Relaxed crystal structures

CdZnO2 (I-42d), relaxed in HSE06:
{"group": "I-42d", "cell": {"a": 4.863, "c": 9.424}, "sites": [["Cd", "4a", 0, 0, 0], ["Zn", "4b", 0, 0, 0.5], ["O", "8d", 0.2872, 0.25, 0.125]]}

MgZn3O4 (Pm-3m), relaxed in HSE06:
{"group": "Pm-3m", "cell": {"a": 4.258}, "sites": [["Mg", "1a", 0, 0, 0], ["Zn", "3c", 0, 0.5, 0.5], ["O", "1b", 0.5, 0.5, 0.5], ["O", "3d", 0.5, 0, 0]]}

MgCdO2 (I-42d), relaxed in HSE06:
{"group": "I-42d", "cell": {"a": 4.845, "c": 9.443}, "sites": [["Cd", "4a", 0, 0, 0], ["Mg", "4b", 0, 0, 0.5], ["O", "8d", 0.2898, 0.25, 0.125]]}

Cd3ZnO4 (P-43m), relaxed in HSE06:
{"group": "P-43m", "cell": {"a": 4.943}, "sites": [["Zn", "1a", 0, 0, 0], ["Cd", "3c", 0, 0.5, 0.5], ["O", "4e", 0.2332, 0.2332, 0.2332]]}

CdZnO2 (Pna21), relaxed in HSE06:
{"group": "Pna2_1", "cell": {"a": 5.917, "b": 6.891, "c": 5.469}, "sites": [["Cd", "4a", 0.0898, 0.1231, 0], ["Zn", "4a", 0.0768, 0.6264, 0.0029], ["O", "4a", 0.0632, 0.6088, 0.3644], ["O", "4a", 0.0998, 0.1412, 0.405]]}

CdZn3O4 (P-43m), relaxed in HSE06:
{"group": "P-43m", "cell": {"a": 4.693}, "sites": [["Cd", "1a", 0, 0, 0], ["Zn", "3c", 0, 0.5, 0.5], ["O", "4e", 0.2661, 0.2661, 0.2661]]}
